Relaxed structures: AlN/In0.0625Al0.8125Ga0.125N on Al0.5625Ga0.4375N(0001)

Each layer is strained to the substrate's lattice, and an alloy is one quasirandom cell.

Bulk In0.0625Al0.8125Ga0.125N, strained in its (0001) plane (13 Al, 2 Ga, 1 In and 16 N atoms), relaxed in r2SCAN+rVV10:
32
Lattice="6.274 0 0 -3.137 5.4334 0 0 0 10.1047" pbc="T T T"
N 4.708 0.888 0.628
N 0.013 3.63 0.618
N 1.567 0.903 0.651
N 3.125 3.631 0.687
Al -0.016 1.822 1.205
Al 3.154 1.813 1.216
Al -1.56 4.51 1.218
Al 1.561 4.529 1.259
N -0.123 1.887 3.082
N 3.261 1.879 3.098
N -1.562 4.387 3.094
N 1.564 4.528 3.178
Al 3.15 3.62 3.748
In 1.564 0.908 3.793
Al 4.711 0.918 3.75
Al -0.01 3.614 3.763
N 4.747 0.894 5.666
N -0.005 3.616 5.691
N 3.144 3.661 5.672
N 1.532 0.888 5.903
Ga 3.162 1.822 6.348
Al -1.565 4.506 6.346
Al 1.566 4.53 6.275
Al -0.02 1.824 6.355
N -1.537 4.532 8.237
N 1.531 4.549 8.181
N -0.015 1.817 8.257
N 3.145 1.777 8.294
Al 1.56 0.9 8.833
Al 4.709 0.892 8.843
Al 0.007 3.626 8.832
Ga 3.123 3.634 8.849

A superlattice of the two layers (44 Al, 2 Ga, 2 In and 48 N atoms), relaxed in r2SCAN:
96
Lattice="6.274 0 0 -3.137 5.4334 0 0 0 29.9697" pbc="T T T"
N 4.707 0.91 0.598
N -0.003 3.617 0.599
N 3.142 3.618 0.595
N 1.569 0.904 0.827
Al -0.019 1.821 1.244
Al 3.158 1.822 1.242
Al -1.568 4.503 1.242
Al 1.57 4.526 1.183
N -0.014 1.819 3.133
N 3.153 1.819 3.132
N -1.568 4.51 3.132
N 1.57 4.527 3.096
Al 1.57 0.905 3.67
Al 4.707 0.901 3.704
Al 0.004 3.623 3.704
Al 3.135 3.623 3.704
N 1.57 0.905 5.576
N 4.707 0.901 5.595
N 0.005 3.624 5.595
N 3.134 3.624 5.595
Al 0.004 1.809 6.16
Al 3.135 1.809 6.161
Al -1.567 4.531 6.161
Al 1.57 4.528 6.175
N 0.002 1.811 8.056
N 3.137 1.811 8.056
N -1.567 4.529 8.056
N 1.57 4.528 8.066
Al 1.57 0.906 8.631
Al 4.707 0.908 8.631
Al -0.001 3.622 8.632
Al 3.14 3.622 8.632
N 1.57 0.907 10.525
N 4.707 0.909 10.526
N -0.001 3.622 10.527
N 3.14 3.622 10.526
Al 0.002 1.811 11.103
Al 3.137 1.811 11.102
Al -1.568 4.53 11.102
Al 1.57 4.529 11.092
N 0.003 1.811 12.998
N 3.136 1.811 12.998
N -1.568 4.532 12.998
N 1.57 4.529 12.981
Al 1.57 0.907 13.583
Al 4.706 0.901 13.562
Al 0.006 3.627 13.56
Al 3.133 3.626 13.561
N 0.01 3.63 15.447
N 1.57 0.907 15.493
N 4.706 0.896 15.451
N 3.129 3.629 15.452
Al -0.018 1.825 16.024
Al 3.158 1.824 16.03
Al -1.567 4.506 16.026
Al 1.568 4.528 16.054
N -0.124 1.888 17.899
N 3.262 1.885 17.912
N -1.566 4.384 17.903
N 1.567 4.528 17.98
In 1.566 0.907 18.588
Al 4.711 0.918 18.553
Al -0.01 3.617 18.563
Al 3.148 3.622 18.557
N 4.744 0.893 20.472
N -0.006 3.618 20.495
N 3.142 3.663 20.481
N 1.53 0.888 20.704
Ga 3.159 1.822 21.145
Al -1.566 4.508 21.144
Al 1.564 4.531 21.076
Al -0.021 1.824 21.151
N -1.537 4.532 23.039
N 1.528 4.549 22.984
N -0.017 1.817 23.057
N 3.143 1.776 23.096
Al 1.557 0.9 23.627
Al 4.708 0.892 23.638
Al 0.005 3.625 23.627
Ga 3.122 3.634 23.641
N 4.707 0.886 25.529
N 0.012 3.628 25.522
N 1.564 0.901 25.553
N 3.123 3.63 25.586
Al -0.018 1.82 26.101
Al 3.153 1.812 26.105
Al -1.563 4.509 26.112
Al 1.561 4.529 26.152
N -0.126 1.883 27.982
N 3.26 1.877 27.986
N -1.565 4.385 27.99
N 1.565 4.527 28.074
Al 4.705 0.916 28.644
Al -0.01 3.614 28.647
Al 3.148 3.613 28.638
In 1.566 0.906 28.677

A superlattice of the two layers (43 Al, 3 Ga, 2 In and 48 N atoms), relaxed in r2SCAN:
96
Lattice="6.274 0 0 -3.137 5.4334 0 0 0 29.9697" pbc="T T T"
N -0.018 1.817 0.644
N -1.571 4.507 0.643
N 1.568 4.526 0.607
N 3.147 1.816 0.701
Al 1.559 0.898 1.195
Al 4.708 0.896 1.229
Al 0.002 3.622 1.217
Al 3.132 3.628 1.229
N 1.563 0.902 3.096
N 4.706 0.898 3.117
N 0.002 3.623 3.11
N 3.131 3.626 3.117
Al 0.001 1.809 3.68
Al 3.132 1.808 3.674
Al -1.57 4.529 3.68
Al 1.566 4.526 3.694
N -0.001 1.811 5.573
N 3.135 1.81 5.57
N -1.569 4.528 5.573
N 1.566 4.527 5.582
Al 1.567 0.905 6.146
Al 4.704 0.907 6.146
Al -0.003 3.621 6.149
Al 3.137 3.62 6.146
N 1.568 0.906 8.038
N 4.705 0.908 8.038
N -0.003 3.621 8.04
N 3.138 3.621 8.038
Al 0 1.811 8.613
Al 3.135 1.811 8.614
Al -1.569 4.53 8.613
Al 1.568 4.528 8.603
N 0.002 1.81 10.507
N 3.135 1.811 10.507
N -1.569 4.532 10.506
N 1.569 4.529 10.49
Al 1.569 0.907 11.092
Al 4.705 0.901 11.069
Al 0.005 3.627 11.066
Al 3.132 3.626 11.069
N 1.57 0.907 12.998
N 4.705 0.897 12.957
N 0.01 3.63 12.953
N 3.129 3.629 12.957
Al -0.018 1.825 13.528
Al 3.157 1.824 13.535
Al -1.567 4.507 13.531
Al 1.568 4.528 13.557
N -0.123 1.888 15.402
N 3.264 1.886 15.415
N -1.565 4.384 15.406
N 1.568 4.528 15.484
In 1.567 0.907 16.089
Al 4.712 0.918 16.056
Al -0.009 3.617 16.066
Al 3.148 3.623 16.06
N 4.746 0.894 17.973
N -0.005 3.619 17.996
N 3.144 3.664 17.982
N 1.532 0.889 18.203
Ga 3.161 1.823 18.645
Al -1.564 4.509 18.645
Al 1.565 4.532 18.577
Al -0.019 1.825 18.652
N -1.536 4.533 20.537
N 1.531 4.55 20.483
N -0.014 1.817 20.556
N 3.145 1.777 20.594
Al 1.56 0.901 21.125
Al 4.71 0.894 21.137
Al 0.007 3.626 21.124
Ga 3.124 3.635 21.14
N 1.568 0.903 23.05
N 4.71 0.888 23.026
N 0.014 3.629 23.015
N 3.126 3.631 23.084
Al -0.015 1.822 23.597
Al 3.156 1.813 23.605
Al -1.559 4.51 23.607
Al 1.562 4.529 23.647
N -0.121 1.887 25.476
N 3.264 1.879 25.488
N -1.559 4.386 25.483
N 1.565 4.528 25.565
Al 4.712 0.916 26.134
Al -0.008 3.616 26.145
Al 3.151 3.62 26.127
In 1.568 0.907 26.174
N 3.144 3.662 28.048
N 4.746 0.889 28.051
N -0.002 3.618 28.075
N 1.536 0.886 28.288
Al -0.019 1.823 28.722
Ga 3.165 1.826 28.724
Al -1.566 4.502 28.719
Al 1.571 4.527 28.658
